Relaxed structures from a DFT study of the reaction Si-H* + ZnEt2 → Si-ZnEt* + C2H6 (ligand exchange on a hydrogen-ended surface) on Si0.5Ge0.5(100)-(2×1), with one H on each dimer atom

They can include metastable forms and reference structures, such as a clean host or a free molecule. Learned potentials proposed many of the starting structures, and made any amorphous part.

A slab (C4Ge28H34Si28Zn), relaxed in r2SCAN+rVV10 with the first 32 atoms held:
95
Lattice="11.0667 0 0 0 11.0667 0 0 0 27.5" pbc="T T F"
H 3.598 0.842 6.015
H 9.121 0.841 6.005
H 4.704 1.916 6.021
H 10.257 1.954 6.036
H 0.807 3.582 6.037
H 6.372 3.599 6.017
H 1.93 4.685 6.029
H 7.483 4.721 6.046
H 9.133 6.326 6.044
H 3.584 6.371 6
H 4.724 7.489 6.036
H 10.237 7.505 6.044
H 0.831 9.102 6.049
H 6.342 9.119 6.042
H 1.928 10.234 6.017
H 7.467 10.225 6.018
Ge 2.767 0 6.959
Ge 8.3 0 6.959
Si 0 2.767 6.959
Ge 5.533 2.767 6.959
Ge 2.767 5.533 6.959
Si 8.3 5.533 6.959
Si 0 8.3 6.959
Si 5.533 8.3 6.959
Si 1.383 1.383 8.343
Ge 6.917 1.383 8.343
Si 4.15 4.15 8.343
Ge 9.683 4.15 8.343
Si 1.383 6.917 8.343
Si 6.917 6.917 8.343
Ge 4.15 9.683 8.343
Ge 9.683 9.683 8.343
Si 2.725 2.806 9.675
Si 0.05 5.512 9.703
Ge 5.535 5.532 9.72
Ge 2.753 8.279 9.741
Si 8.259 8.303 9.688
Si 5.55 11.047 9.715
Ge 11.062 0.048 9.758
Ge 8.334 2.74 9.787
Ge 4.119 1.385 10.986
Ge 9.664 6.9 10.987
Si 1.365 4.125 11.135
Si 6.936 4.162 11.06
Si 1.392 9.705 11.052
Si 9.716 1.399 11.232
Ge 4.164 6.919 11.216
Ge 6.91 9.669 11.169
Ge 5.54 2.773 12.365
Si 8.282 5.54 12.36
Ge 11.049 8.331 12.359
Si 2.763 11.06 12.353
Si 0.036 2.763 12.587
Ge 2.73 5.49 12.606
Si 5.54 8.305 12.633
Ge 8.343 11.06 12.641
Si 1.461 1.29 13.831
Si 6.991 6.841 13.839
Si 4.083 9.774 13.821
Ge 6.828 1.434 13.94
Ge 4.223 4.074 13.94
Ge 9.636 4.238 13.862
Ge 1.286 6.985 13.909
Si 9.778 9.607 13.92
Si 4.988 0.449 15.102
Ge 3.267 2.177 15.146
Si 6.052 5.089 15.107
Si 10.53 6.061 15.128
Ge 8.797 7.778 15.122
Ge 2.28 8.861 15.11
Si 0.527 10.574 15.06
Ge 7.761 3.337 15.153
H 5.314 0.013 16.487
H 5.713 5.495 16.503
H 10.891 5.696 16.524
H 0.2 10.972 16.469
H 2.865 2.525 16.584
H 8.163 3.002 16.609
H 8.367 8.129 16.552
H 2.674 8.524 16.557
H 7.933 10.92 16.581
H 0.197 3.214 16.678
Zn 9.707 1.407 17.498
C 8.327 0.052 17.587
C 11.047 2.793 17.669
H 8.787 10.178 17.911
H 0.916 2.329 18.001
H 6.682 1.351 18.214
H 9.713 4.398 18.327
C 7.187 0.436 18.536
C 10.636 3.903 18.641
H 6.42 10.723 18.603
H 0.334 4.683 18.729
H 7.55 0.614 19.551
H 10.46 3.512 19.646

A slab (C4Ge28H34Si28Zn), relaxed in r2SCAN+rVV10 with the first 32 atoms held:
95
Lattice="11.0667 0 0 0 11.0667 0 0 0 27.5" pbc="T T F"
H 3.598 0.842 6.015
H 9.121 0.841 6.005
H 4.704 1.916 6.021
H 10.257 1.954 6.036
H 0.807 3.582 6.037
H 6.372 3.599 6.016
H 1.93 4.685 6.029
H 7.483 4.721 6.046
H 9.133 6.326 6.044
H 3.584 6.371 6
H 4.724 7.489 6.036
H 10.237 7.505 6.044
H 0.831 9.102 6.049
H 6.342 9.119 6.042
H 1.928 10.234 6.016
H 7.467 10.225 6.018
Ge 2.767 0 6.959
Ge 8.3 0 6.959
Si 0 2.767 6.959
Ge 5.533 2.767 6.959
Ge 2.767 5.533 6.959
Si 8.3 5.533 6.959
Si 0 8.3 6.959
Si 5.533 8.3 6.959
Si 1.383 1.383 8.343
Ge 6.917 1.383 8.343
Si 4.15 4.15 8.343
Ge 9.683 4.15 8.343
Si 1.383 6.917 8.343
Si 6.917 6.917 8.343
Ge 4.15 9.683 8.343
Ge 9.683 9.683 8.343
Si 2.726 2.809 9.675
Si 0.054 5.513 9.703
Ge 5.53 5.532 9.721
Ge 2.753 8.275 9.741
Si 8.26 8.304 9.687
Si 5.549 11.049 9.715
Ge 11.065 0.044 9.76
Ge 8.33 2.741 9.786
Ge 4.121 1.39 10.987
Ge 9.672 6.903 10.983
Si 1.375 4.133 11.139
Si 6.928 4.161 11.06
Si 1.393 9.696 11.054
Si 9.715 1.4 11.225
Ge 4.156 6.911 11.224
Ge 6.905 9.666 11.166
Si 8.283 5.545 12.342
Si 2.769 11.054 12.343
Ge 5.533 2.778 12.38
Ge 11.059 8.317 12.372
Si 0.039 2.77 12.57
Ge 2.728 5.493 12.642
Si 5.532 8.302 12.629
Ge 8.341 11.059 12.63
Si 1.453 1.284 13.803
Ge 9.637 4.245 13.834
Si 6.992 6.841 13.822
Si 4.078 9.771 13.822
Ge 6.836 1.434 13.936
Si 9.778 9.61 13.906
Ge 4.228 4.075 13.983
Ge 1.284 6.989 13.962
Si 5.007 0.431 15.104
Ge 3.263 2.137 15.135
Si 6.105 5.073 15.105
Si 10.498 6.056 15.139
Ge 8.784 7.791 15.11
Ge 2.264 8.898 15.128
Si 0.503 10.602 15.064
Ge 7.806 3.314 15.154
H 5.343 0.006 16.493
H 5.81 5.526 16.5
H 10.767 5.643 16.544
H 3.144 6.181 16.459
H 8.346 8.156 16.536
H 0.161 11.026 16.454
H 2.818 2.423 16.584
H 8.239 2.982 16.588
H 1.936 4.929 16.629
H 2.681 8.61 16.576
C 2.693 5.495 17.186
H 5.837 2.475 17.456
Zn 4.07 4.236 17.716
H 1.259 6.975 17.937
C 5.446 3.017 18.328
C 2.028 6.289 18.312
H 7.086 4.456 18.478
H 2.752 6.894 18.862
H 4.978 2.248 18.954
H 1.541 5.632 19.036
C 6.598 3.686 19.082
H 7.374 2.97 19.371
H 6.252 4.172 19.997

A slab (C4Ge28H34Si28Zn), relaxed in r2SCAN+rVV10 with the first 32 atoms held:
95
Lattice="11.0667 0 0 0 11.0667 0 0 0 27.5" pbc="T T F"
H 3.598 0.842 6.015
H 9.121 0.841 6.005
H 4.704 1.916 6.021
H 10.257 1.954 6.036
H 0.807 3.582 6.037
H 6.372 3.599 6.017
H 1.93 4.685 6.029
H 7.483 4.721 6.046
H 9.133 6.326 6.044
H 3.584 6.371 6
H 4.724 7.489 6.036
H 10.237 7.505 6.044
H 0.831 9.102 6.049
H 6.342 9.119 6.042
H 1.928 10.234 6.017
H 7.467 10.225 6.018
Ge 2.767 0 6.959
Ge 8.3 0 6.959
Si 0 2.767 6.959
Ge 5.533 2.767 6.959
Ge 2.767 5.533 6.959
Si 8.3 5.533 6.959
Si 0 8.3 6.959
Si 5.533 8.3 6.959
Si 1.383 1.383 8.343
Ge 6.917 1.383 8.343
Si 4.15 4.15 8.343
Ge 9.683 4.15 8.343
Si 1.383 6.917 8.343
Si 6.917 6.917 8.343
Ge 4.15 9.683 8.343
Ge 9.683 9.683 8.343
Si 2.724 2.808 9.673
Si 0.052 5.511 9.702
Ge 5.534 5.534 9.721
Ge 2.754 8.279 9.743
Si 8.259 8.302 9.688
Si 5.549 11.047 9.714
Ge 11.065 0.045 9.76
Ge 8.333 2.74 9.787
Ge 4.116 1.385 10.983
Ge 9.667 6.898 10.984
Si 1.368 4.127 11.136
Si 6.932 4.163 11.06
Si 1.396 9.703 11.057
Si 9.716 1.397 11.23
Ge 4.164 6.92 11.222
Ge 6.907 9.666 11.166
Ge 5.53 2.776 12.363
Si 8.282 5.542 12.355
Ge 11.054 8.322 12.361
Si 2.767 11.062 12.357
Si 0.038 2.762 12.581
Ge 2.732 5.491 12.615
Si 5.54 8.308 12.64
Ge 8.339 11.056 12.634
Si 1.458 1.289 13.829
Si 6.992 6.839 13.841
Si 4.083 9.78 13.833
Ge 6.825 1.436 13.925
Ge 9.63 4.23 13.85
Ge 1.295 6.988 13.926
Si 9.782 9.606 13.909
Ge 4.225 4.078 13.951
Si 4.994 0.459 15.111
Si 6.072 5.075 15.105
Si 10.525 6.05 15.116
Ge 8.799 7.782 15.121
Ge 2.269 8.883 15.117
Si 0.511 10.585 15.066
Ge 3.258 2.182 15.151
Ge 7.769 3.32 15.15
H 5.349 0.042 16.5
H 5.762 5.481 16.504
H 10.869 5.642 16.519
H 0.171 10.965 16.466
H 2.832 2.528 16.588
H 8.143 2.98 16.598
H 2.783 5.741 16.602
H 8.381 8.145 16.554
H 2.668 8.574 16.565
H 10.824 2.69 16.723
C 3.125 5.904 17.631
H 3.904 6.672 17.585
H 9.921 1.6 17.765
C 10.69 2.38 17.766
H 3.61 4.978 17.95
H 0.558 1.906 18.074
H 1.535 7.249 18.235
H 9.357 3.982 18.37
Zn 0.576 4.969 18.624
C 1.974 6.299 18.563
C 10.323 3.56 18.672
H 2.357 6.479 19.572
H 10.189 3.212 19.702

A slab (C4Ge28H34Si28Zn), relaxed in r2SCAN+rVV10 with the first 32 atoms held:
95
Lattice="11.0667 0 0 0 11.0667 0 0 0 27.5" pbc="T T F"
H 3.598 0.842 6.015
H 9.121 0.841 6.006
H 4.704 1.916 6.021
H 10.257 1.954 6.036
H 0.807 3.582 6.037
H 6.372 3.599 6.017
H 1.93 4.685 6.029
H 7.483 4.721 6.046
H 9.133 6.326 6.044
H 3.584 6.371 6
H 4.724 7.488 6.036
H 10.237 7.505 6.044
H 0.831 9.102 6.049
H 6.342 9.119 6.042
H 1.928 10.234 6.017
H 7.467 10.225 6.018
Ge 2.767 0 6.959
Ge 8.3 0 6.959
Si 0 2.767 6.959
Ge 5.533 2.767 6.959
Ge 2.767 5.533 6.959
Si 8.3 5.533 6.959
Si 0 8.3 6.959
Si 5.533 8.3 6.959
Si 1.383 1.383 8.343
Ge 6.917 1.383 8.343
Si 4.15 4.15 8.343
Ge 9.683 4.15 8.343
Si 1.383 6.917 8.343
Si 6.917 6.917 8.343
Ge 4.15 9.683 8.343
Ge 9.683 9.683 8.343
Si 2.723 2.808 9.674
Si 0.051 5.511 9.702
Ge 5.534 5.533 9.721
Ge 2.754 8.278 9.742
Si 8.259 8.302 9.688
Si 5.548 11.048 9.714
Ge 11.064 0.046 9.76
Ge 8.333 2.741 9.787
Ge 4.116 1.387 10.984
Ge 9.666 6.896 10.985
Si 1.367 4.127 11.138
Si 6.934 4.163 11.062
Si 1.396 9.702 11.056
Si 9.718 1.401 11.229
Ge 4.161 6.917 11.221
Ge 6.906 9.666 11.165
Ge 5.532 2.778 12.365
Si 8.284 5.541 12.36
Ge 11.055 8.319 12.358
Si 2.767 11.062 12.354
Si 0.037 2.766 12.587
Ge 2.728 5.49 12.619
Si 5.538 8.304 12.633
Ge 8.341 11.06 12.628
Si 1.455 1.285 13.829
Si 6.987 6.838 13.838
Si 4.082 9.774 13.824
Ge 6.832 1.44 13.925
Ge 9.631 4.235 13.865
Ge 1.29 6.988 13.932
Si 9.781 9.608 13.897
Ge 4.227 4.08 13.955
Si 5.008 0.443 15.101
Ge 3.274 2.163 15.134
Si 6.069 5.08 15.114
Si 10.512 6.068 15.127
Ge 8.787 7.796 15.112
Ge 2.271 8.882 15.115
Si 0.507 10.58 15.063
Ge 7.77 3.322 15.162
H 5.352 0.032 16.494
H 5.744 5.501 16.507
H 10.839 5.688 16.539
H 8.369 8.166 16.544
H 0.149 10.958 16.458
H 10.875 2.352 16.647
H 2.855 2.498 16.584
H 8.156 2.969 16.605
H 2.898 5.926 16.565
H 2.683 8.569 16.557
Zn 1.39 4.121 17.487
C 0.021 2.762 17.643
C 2.741 5.505 17.567
H 3.696 5.043 17.842
H 10.158 3.244 17.966
H 1.314 1.128 18.315
H 1.456 7.121 18.294
C 0.393 1.636 18.613
C 2.39 6.617 18.561
H 3.165 7.39 18.612
H 10.68 0.869 18.678
H 0.553 2.016 19.625
H 2.262 6.226 19.573

A slab (C2Ge28H28Si28Zn), relaxed in r2SCAN+rVV10 with the first 32 atoms held:
87
Lattice="11.0667 0 0 0 11.0667 0 0 0 27.5" pbc="T T F"
H 3.598 0.842 6.015
H 9.121 0.841 6.005
H 4.704 1.916 6.021
H 10.257 1.954 6.036
H 0.807 3.582 6.037
H 6.372 3.599 6.017
H 1.93 4.685 6.029
H 7.483 4.721 6.046
H 9.133 6.326 6.044
H 3.584 6.371 6
H 4.724 7.489 6.036
H 10.237 7.505 6.044
H 0.831 9.102 6.049
H 6.342 9.119 6.042
H 1.928 10.234 6.017
H 7.467 10.225 6.018
Ge 2.767 0 6.959
Ge 8.3 0 6.959
Si 0 2.767 6.959
Ge 5.533 2.767 6.959
Ge 2.767 5.533 6.959
Si 8.3 5.533 6.959
Si 0 8.3 6.959
Si 5.533 8.3 6.959
Si 1.383 1.383 8.343
Ge 6.917 1.383 8.343
Si 4.15 4.15 8.343
Ge 9.683 4.15 8.343
Si 1.383 6.917 8.343
Si 6.917 6.917 8.343
Ge 4.15 9.683 8.343
Ge 9.683 9.683 8.343
Si 2.726 2.805 9.674
Si 0.052 5.511 9.703
Ge 5.533 5.533 9.721
Ge 2.755 8.278 9.742
Si 8.257 8.303 9.686
Si 5.55 11.046 9.716
Ge 11.063 0.049 9.758
Ge 8.331 2.741 9.789
Ge 4.12 1.384 10.988
Ge 9.664 6.9 10.981
Si 1.397 9.708 11.049
Si 1.37 4.124 11.134
Si 6.932 4.164 11.062
Si 9.714 1.397 11.232
Ge 4.166 6.92 11.224
Ge 6.907 9.664 11.17
Ge 11.048 8.334 12.346
Ge 5.534 2.776 12.37
Si 8.283 5.544 12.354
Si 2.772 11.053 12.357
Si 0.038 2.763 12.58
Ge 2.729 5.492 12.612
Si 5.544 8.303 12.647
Ge 8.34 11.054 12.64
Si 1.458 1.282 13.82
Ge 9.642 4.248 13.845
Si 7.001 6.834 13.849
Si 4.082 9.769 13.842
Ge 6.827 1.435 13.936
Ge 1.258 6.977 13.897
Si 9.785 9.6 13.914
Ge 4.225 4.081 13.955
Si 4.991 0.454 15.115
Ge 3.254 2.176 15.145
Si 6.075 5.072 15.115
Ge 8.819 7.766 15.132
Ge 2.258 8.852 15.107
Si 0.515 10.582 15.069
Ge 7.79 3.321 15.151
Si 10.548 6.021 15.192
H 5.34 0.045 16.508
H 5.743 5.487 16.511
H 8.372 8.162 16.549
H 0.174 10.992 16.464
H 2.815 2.508 16.582
H 8.202 2.987 16.597
H 2.646 8.5 16.556
Zn 0.474 5.327 17.176
H 3.475 4.76 17.617
C 3.027 5.178 18.521
H 3.136 6.264 18.459
C 1.561 4.758 18.676
H 1.48 3.669 18.76
H 3.636 4.841 19.366
H 1.135 5.169 19.598

A slab (C2Ge28H28Si28Zn), relaxed in r2SCAN+rVV10 with the first 32 atoms held:
87
Lattice="11.0667 0 0 0 11.0667 0 0 0 27.5" pbc="T T F"
H 3.598 0.842 6.015
H 9.121 0.841 6.005
H 4.704 1.916 6.021
H 10.257 1.954 6.036
H 0.807 3.582 6.037
H 6.372 3.599 6.017
H 1.93 4.685 6.029
H 7.483 4.721 6.046
H 9.133 6.326 6.044
H 3.584 6.371 6
H 4.724 7.489 6.036
H 10.237 7.505 6.044
H 0.831 9.102 6.049
H 6.342 9.119 6.042
H 1.928 10.234 6.017
H 7.467 10.225 6.018
Ge 2.767 0 6.959
Ge 8.3 0 6.959
Si 0 2.767 6.959
Ge 5.533 2.767 6.959
Ge 2.767 5.533 6.959
Si 8.3 5.533 6.959
Si 0 8.3 6.959
Si 5.533 8.3 6.959
Si 1.383 1.383 8.343
Ge 6.917 1.383 8.343
Si 4.15 4.15 8.343
Ge 9.683 4.15 8.343
Si 1.383 6.917 8.343
Si 6.917 6.917 8.343
Ge 4.15 9.683 8.343
Ge 9.683 9.683 8.343
Si 2.727 2.806 9.674
Si 0.051 5.512 9.703
Ge 5.53 5.535 9.72
Ge 2.753 8.279 9.743
Si 8.259 8.304 9.686
Si 5.55 11.046 9.715
Ge 11.064 0.046 9.76
Ge 8.332 2.739 9.787
Ge 4.119 1.383 10.987
Ge 9.666 6.902 10.982
Si 1.371 4.125 11.134
Si 6.929 4.163 11.055
Si 1.395 9.703 11.057
Si 9.714 1.395 11.231
Ge 4.163 6.921 11.224
Ge 6.908 9.665 11.17
Si 8.274 5.548 12.344
Ge 5.54 2.772 12.366
Ge 11.053 8.323 12.361
Si 2.769 11.058 12.358
Si 0.037 2.764 12.576
Ge 2.729 5.492 12.615
Si 5.541 8.306 12.645
Ge 8.343 11.052 12.641
Si 1.455 1.287 13.825
Ge 9.642 4.26 13.825
Si 6.997 6.835 13.845
Si 4.082 9.776 13.84
Ge 6.832 1.435 13.939
Ge 4.23 4.077 13.944
Ge 1.273 6.976 13.925
Si 9.784 9.597 13.918
Si 4.993 0.459 15.116
Ge 3.257 2.183 15.143
Ge 7.797 3.33 15.142
Si 6.073 5.072 15.109
Ge 8.815 7.76 15.129
Ge 2.265 8.866 15.116
Si 0.513 10.585 15.072
Si 10.549 6.02 15.193
H 5.339 0.046 16.508
H 5.732 5.482 16.504
H 8.367 8.15 16.547
H 0.169 10.993 16.467
H 2.832 2.535 16.58
H 8.221 3.008 16.59
H 2.666 8.534 16.565
Zn 11.051 5.003 17.226
H 0.69 2.032 17.884
H 10.115 2.289 18.451
C 0.098 2.485 18.682
C 0.386 3.983 18.823
H 1.44 4.149 19.068
H 0.332 1.941 19.603
H 10.877 4.409 19.652

A slab (C2Ge28H28Si28Zn), relaxed in r2SCAN+rVV10 with the first 32 atoms held:
87
Lattice="11.0667 0 0 0 11.0667 0 0 0 27.5" pbc="T T F"
H 3.598 0.842 6.015
H 9.121 0.841 6.005
H 4.704 1.916 6.021
H 10.257 1.954 6.036
H 0.807 3.582 6.037
H 6.372 3.599 6.016
H 1.93 4.685 6.029
H 7.483 4.721 6.046
H 9.133 6.326 6.044
H 3.584 6.371 6
H 4.724 7.489 6.036
H 10.237 7.505 6.044
H 0.831 9.102 6.049
H 6.342 9.119 6.042
H 1.928 10.234 6.016
H 7.467 10.225 6.018
Ge 2.767 0 6.959
Ge 8.3 0 6.959
Si 0 2.767 6.959
Ge 5.533 2.767 6.959
Ge 2.767 5.533 6.959
Si 8.3 5.533 6.959
Si 0 8.3 6.959
Si 5.533 8.3 6.959
Si 1.383 1.383 8.343
Ge 6.917 1.383 8.343
Si 4.15 4.15 8.343
Ge 9.683 4.15 8.343
Si 1.383 6.917 8.343
Si 6.917 6.917 8.343
Ge 4.15 9.683 8.343
Ge 9.683 9.683 8.343
Si 2.726 2.807 9.675
Si 0.051 5.512 9.703
Ge 5.533 5.534 9.722
Ge 2.753 8.278 9.74
Si 8.258 8.302 9.69
Si 5.553 11.045 9.713
Ge 11.063 0.046 9.76
Ge 8.331 2.742 9.786
Ge 4.123 1.384 10.981
Ge 9.665 6.897 10.987
Si 1.368 4.129 11.136
Si 6.933 4.164 11.061
Si 1.395 9.7 11.052
Si 9.712 1.4 11.228
Ge 4.162 6.921 11.222
Ge 6.906 9.665 11.173
Si 2.773 11.054 12.344
Ge 5.533 2.776 12.366
Si 8.279 5.544 12.359
Ge 11.05 8.327 12.36
Si 0.037 2.763 12.577
Ge 2.727 5.498 12.618
Si 5.533 8.306 12.646
Ge 8.341 11.058 12.638
Si 1.449 1.266 13.799
Si 6.989 6.838 13.848
Si 4.073 9.779 13.839
Ge 6.825 1.437 13.933
Ge 4.223 4.078 13.95
Ge 9.635 4.238 13.852
Ge 1.283 6.997 13.931
Si 9.793 9.618 13.91
Si 4.986 0.461 15.109
Ge 3.239 2.174 15.127
Si 6.065 5.075 15.117
Si 10.521 6.055 15.134
Ge 8.8 7.793 15.115
Ge 2.247 8.898 15.13
Si 0.482 10.623 15.12
Ge 7.778 3.322 15.157
H 5.333 0.05 16.502
H 5.725 5.485 16.511
H 10.86 5.656 16.533
H 8.379 8.162 16.548
H 2.796 2.497 16.569
H 8.191 2.974 16.599
H 2.669 8.537 16.566
Zn 11.048 0.555 17.166
H 9.846 2.188 18.627
H 1.164 3.05 18.644
C 10.687 1.511 18.812
C 0.825 2.289 19.35
H 10.334 0.785 19.553
H 1.677 1.636 19.551
H 0.586 2.803 20.287

A slab (C2Ge28H28Si28Zn), relaxed in r2SCAN+rVV10 with the first 32 atoms held:
87
Lattice="11.0667 0 0 0 11.0667 0 0 0 27.5" pbc="T T F"
H 3.598 0.842 6.015
H 9.121 0.841 6.006
H 4.704 1.916 6.021
H 10.257 1.954 6.036
H 0.807 3.582 6.037
H 6.372 3.599 6.017
H 1.93 4.685 6.029
H 7.483 4.721 6.046
H 9.133 6.326 6.044
H 3.584 6.371 6
H 4.724 7.488 6.036
H 10.237 7.505 6.044
H 0.831 9.102 6.049
H 6.342 9.119 6.042
H 1.928 10.234 6.017
H 7.467 10.225 6.018
Ge 2.767 0 6.959
Ge 8.3 0 6.959
Si 0 2.767 6.959
Ge 5.533 2.767 6.959
Ge 2.767 5.533 6.959
Si 8.3 5.533 6.959
Si 0 8.3 6.959
Si 5.533 8.3 6.959
Si 1.383 1.383 8.343
Ge 6.917 1.383 8.343
Si 4.15 4.15 8.343
Ge 9.683 4.15 8.343
Si 1.383 6.917 8.343
Si 6.917 6.917 8.343
Ge 4.15 9.683 8.343
Ge 9.683 9.683 8.343
Si 2.725 2.807 9.675
Si 0.051 5.511 9.702
Ge 5.533 5.534 9.722
Ge 2.753 8.278 9.74
Si 8.258 8.301 9.69
Si 5.553 11.045 9.713
Ge 11.063 0.047 9.76
Ge 8.33 2.742 9.786
Ge 4.122 1.384 10.981
Ge 9.664 6.895 10.987
Si 1.367 4.129 11.137
Si 6.933 4.164 11.063
Si 1.395 9.701 11.051
Si 9.712 1.401 11.228
Ge 4.162 6.921 11.221
Ge 6.905 9.665 11.173
Si 2.772 11.055 12.345
Ge 5.532 2.777 12.366
Si 8.28 5.542 12.363
Ge 11.05 8.327 12.355
Si 0.036 2.763 12.579
Ge 2.727 5.498 12.617
Si 5.533 8.306 12.646
Ge 8.341 11.06 12.636
Si 1.448 1.265 13.801
Si 6.988 6.839 13.848
Si 4.073 9.78 13.839
Ge 6.825 1.437 13.932
Ge 9.636 4.238 13.86
Ge 1.283 6.999 13.926
Si 9.795 9.618 13.903
Ge 4.222 4.079 13.95
Si 4.986 0.462 15.109
Ge 3.239 2.174 15.128
Si 6.064 5.076 15.117
Si 10.522 6.064 15.133
Ge 8.799 7.798 15.111
Ge 2.248 8.896 15.131
Si 0.483 10.617 15.118
Ge 7.775 3.321 15.161
H 5.333 0.051 16.502
H 5.721 5.486 16.512
H 10.867 5.684 16.534
H 8.38 8.169 16.544
H 2.796 2.5 16.569
H 8.177 2.969 16.606
H 2.668 8.532 16.567
Zn 10.954 0.554 17.133
H 10.426 3.542 17.737
H 0.89 3.157 18.505
C 10.874 3.049 18.602
C 10.452 1.579 18.699
H 9.367 1.5 18.817
H 10.571 3.617 19.487
H 10.892 1.107 19.584

A slab (C2Ge28H28Si28Zn), relaxed in r2SCAN+rVV10 with the first 32 atoms held:
87
Lattice="11.0667 0 0 0 11.0667 0 0 0 27.5" pbc="T T F"
H 3.598 0.842 6.015
H 9.121 0.841 6.006
H 4.704 1.916 6.021
H 10.257 1.954 6.036
H 0.807 3.582 6.037
H 6.372 3.599 6.017
H 1.93 4.685 6.029
H 7.483 4.721 6.046
H 9.133 6.326 6.044
H 3.584 6.371 6
H 4.724 7.488 6.036
H 10.237 7.505 6.044
H 0.831 9.102 6.049
H 6.342 9.119 6.042
H 1.928 10.234 6.017
H 7.467 10.225 6.018
Ge 2.767 0 6.959
Ge 8.3 0 6.959
Si 0 2.767 6.959
Ge 5.533 2.767 6.959
Ge 2.767 5.533 6.959
Si 8.3 5.533 6.959
Si 0 8.3 6.959
Si 5.533 8.3 6.959
Si 1.383 1.383 8.343
Ge 6.917 1.383 8.343
Si 4.15 4.15 8.343
Ge 9.683 4.15 8.343
Si 1.383 6.917 8.343
Si 6.917 6.917 8.343
Ge 4.15 9.683 8.343
Ge 9.683 9.683 8.343
Si 2.725 2.807 9.675
Si 0.05 5.511 9.703
Ge 5.533 5.534 9.722
Ge 2.753 8.278 9.74
Si 8.258 8.301 9.69
Si 5.553 11.045 9.713
Ge 11.063 0.047 9.76
Ge 8.33 2.742 9.786
Ge 4.123 1.384 10.98
Ge 9.664 6.896 10.988
Si 1.367 4.129 11.137
Si 6.933 4.164 11.063
Si 1.395 9.701 11.051
Si 9.712 1.401 11.228
Ge 4.162 6.921 11.222
Ge 6.906 9.665 11.173
Si 2.773 11.054 12.344
Ge 5.532 2.777 12.365
Si 8.28 5.542 12.364
Ge 11.05 8.328 12.358
Si 0.036 2.763 12.579
Ge 2.727 5.498 12.617
Si 5.533 8.306 12.646
Ge 8.341 11.059 12.636
Si 1.449 1.265 13.8
Si 6.988 6.839 13.849
Si 4.074 9.779 13.838
Ge 6.825 1.437 13.931
Ge 9.636 4.237 13.862
Ge 1.282 6.998 13.927
Si 9.794 9.619 13.906
Ge 4.222 4.078 13.95
Si 4.986 0.461 15.108
Ge 3.239 2.173 15.127
Si 6.064 5.076 15.118
Si 10.522 6.063 15.135
Ge 8.799 7.797 15.114
Ge 2.249 8.896 15.13
Si 0.484 10.618 15.119
Ge 7.774 3.32 15.161
H 5.334 0.05 16.501
H 5.721 5.485 16.512
H 10.868 5.681 16.535
H 8.38 8.169 16.547
H 2.796 2.497 16.569
H 8.174 2.965 16.606
H 2.669 8.533 16.566
Zn 11.01 0.558 17.15
H 10.338 3.524 17.762
H 0.89 3.247 18.385
C 10.897 3.074 18.586
C 10.58 1.582 18.738
H 9.517 1.438 18.957
H 10.644 3.637 19.49
H 0.061 1.155 19.584
